Relaxed structures: Fm-3m Ag(100) on Fm-3m LaN(100)

8 cells of Ag(100) on 5 of LaN(100), with [010] along [01-3]; the film is strained by +2.4% and +2.4% in the plane and −3.4% along its normal. The learned potential PET-MAD placed the film on the substrate, for up to three pairs of terminations. DFT then relaxed up to 6 Å on each side of the interface, with the rest of the substrate held and the rest of the film rigid, and the same atoms of each slab alone.

The interface (Ag48La45N45), relaxed in r2SCAN+rVV10:
138
Lattice="3.7406 7.4812 0 -7.4812 3.7406 0 0 0 48" pbc="T T F"
N -1.877 1.858 7.444
La -7.479 3.743 7.35
La -3.738 3.743 7.35
La 0.002 3.743 7.35
N -5.617 5.598 7.444
N -1.877 5.598 7.444
N 1.864 5.598 7.444
La -3.738 7.483 7.35
La 0.002 7.484 7.35
N -1.877 9.339 7.444
N -0.004 0.003 9.796
N -3.744 3.743 9.796
N -0.004 3.743 9.796
N -3.744 7.484 9.796
N -0.004 7.484 9.796
La -1.868 1.871 9.877
La -5.608 5.611 9.877
La -1.868 5.611 9.877
La 1.873 5.611 9.877
La -1.868 9.352 9.877
La 0 0 12.472
N -1.87 1.87 12.472
La -3.741 3.741 12.472
La 0 3.741 12.472
N -5.611 5.611 12.472
N -1.87 5.611 12.472
N 1.87 5.611 12.472
La -3.741 7.481 12.472
La 0 7.481 12.472
N -1.87 9.351 12.472
N 0 0 15.116
La -1.87 1.87 15.116
N -3.741 3.741 15.116
N 0 3.741 15.116
La -5.611 5.611 15.116
La -1.87 5.611 15.116
La 1.87 5.611 15.116
N -3.741 7.481 15.116
N 0 7.481 15.116
La -1.87 9.351 15.116
La 0 0 17.762
N -1.87 1.87 17.762
La -3.741 3.741 17.762
La 0 3.741 17.762
N -5.611 5.611 17.762
N -1.87 5.611 17.762
N 1.87 5.611 17.762
La -3.741 7.481 17.762
La 0 7.481 17.762
N -1.87 9.351 17.762
N 0 0 20.407
La -1.87 1.87 20.407
N -3.741 3.741 20.407
N 0 3.741 20.407
La -5.611 5.611 20.407
La -1.87 5.611 20.407
La 1.87 5.611 20.407
N -3.741 7.481 20.407
N 0 7.481 20.407
La -1.87 9.351 20.407
La 0 0 23.052
N -1.87 1.87 23.052
La -3.741 3.741 23.052
La 0 3.741 23.052
N -5.611 5.611 23.052
N -1.87 5.611 23.052
N 1.87 5.611 23.052
La -3.741 7.481 23.052
La 0 7.481 23.052
N -1.87 9.351 23.052
La -1.866 1.855 25.71
N 0 3.742 25.727
La -5.597 5.615 25.71
La -1.887 5.605 25.709
La 1.863 5.626 25.709
La -1.872 9.35 25.674
N -0.016 0.016 25.768
N -3.725 3.756 25.766
N -3.757 7.466 25.769
N 0.015 7.466 25.767
N -1.865 9.355 28.009
N -1.804 1.849 28.166
La -0.003 3.742 28.233
N -1.891 5.549 28.167
N 1.807 5.635 28.166
N -5.585 5.679 28.165
La -7.449 3.731 28.292
La -3.751 3.703 28.293
La -3.736 7.512 28.294
La -0.037 7.488 28.294
Ag -1.411 1.962 30.536
Ag -1.784 5.167 30.534
Ag 1.433 5.519 30.529
Ag -5.717 6.054 30.527
Ag -4.646 3.608 31.245
Ag -2.819 7.637 31.24
Ag -0.134 8.405 31.244
Ag -3.594 10.322 31.244
Ag 0.007 3.75 32.377
Ag -2.638 2.873 32.918
Ag -6.598 4.845 32.922
Ag -3.736 5.624 32.872
Ag -0.874 6.394 32.916
Ag 1.874 7.489 32.877
Ag -4.828 8.37 32.919
Ag -1.865 9.361 33.192
Ag -0.915 1.919 34.878
Ag -4.636 3.81 34.872
Ag -1.827 4.67 34.877
Ag 0.923 5.581 34.876
Ag -5.644 6.572 34.877
Ag -2.834 7.432 34.873
Ag 0.063 8.392 34.873
Ag -3.794 10.33 34.874
Ag -2.801 2.815 36.859
Ag 0.005 3.75 36.859
Ag -6.541 4.686 36.859
Ag -3.736 5.621 36.859
Ag -0.93 6.556 36.859
Ag 1.875 7.491 36.859
Ag -4.671 8.426 36.859
Ag -1.865 9.361 36.859
Ag -0.933 1.879 38.841
Ag -4.674 3.749 38.841
Ag -1.869 4.684 38.841
Ag 0.937 5.62 38.841
Ag -5.609 6.555 38.841
Ag -2.804 7.49 38.841
Ag 0.002 8.425 38.841
Ag -3.739 10.295 38.841
Ag -2.806 2.816 40.772
Ag 0 3.751 40.772
Ag -6.546 4.686 40.772
Ag -3.741 5.622 40.772
Ag -0.935 6.557 40.772
Ag 1.87 7.492 40.772
Ag -4.676 8.427 40.772
Ag -1.87 9.362 40.772

The strained slab of Fm-3m Ag(100) alone (Ag48), relaxed in r2SCAN+rVV10:
48
Lattice="3.7406 7.4812 0 -7.4812 3.7406 0 0 0 23.04" pbc="T T F"
Ag -0.932 1.879 6.635
Ag -4.673 3.749 6.635
Ag -1.868 4.685 6.635
Ag 0.938 5.62 6.635
Ag -5.608 6.555 6.635
Ag -2.803 7.49 6.635
Ag 0.003 8.425 6.635
Ag -3.738 10.296 6.635
Ag -2.802 2.814 8.574
Ag 0.003 3.749 8.574
Ag -6.543 4.684 8.574
Ag -3.737 5.619 8.574
Ag -0.932 6.554 8.574
Ag 1.874 7.49 8.574
Ag -4.672 8.425 8.574
Ag -1.867 9.36 8.574
Ag -0.931 1.879 10.521
Ag -4.672 3.749 10.521
Ag -1.866 4.684 10.521
Ag 0.939 5.619 10.521
Ag -5.607 6.554 10.521
Ag -2.801 7.489 10.521
Ag 0.004 8.425 10.521
Ag -3.737 10.295 10.521
Ag -2.801 2.813 12.504
Ag 0.005 3.749 12.504
Ag -6.541 4.684 12.504
Ag -3.736 5.619 12.504
Ag -0.93 6.554 12.504
Ag 1.875 7.489 12.504
Ag -4.671 8.424 12.504
Ag -1.866 9.36 12.504
Ag -0.933 1.877 14.486
Ag -4.674 3.748 14.486
Ag -1.869 4.683 14.486
Ag 0.937 5.618 14.486
Ag -5.609 6.553 14.486
Ag -2.804 7.488 14.486
Ag 0.002 8.423 14.486
Ag -3.739 10.294 14.486
Ag -2.805 2.814 16.418
Ag 0 3.749 16.418
Ag -6.546 4.685 16.418
Ag -3.741 5.62 16.418
Ag -0.935 6.555 16.418
Ag 1.87 7.49 16.418
Ag -4.676 8.425 16.418
Ag -1.87 9.36 16.418
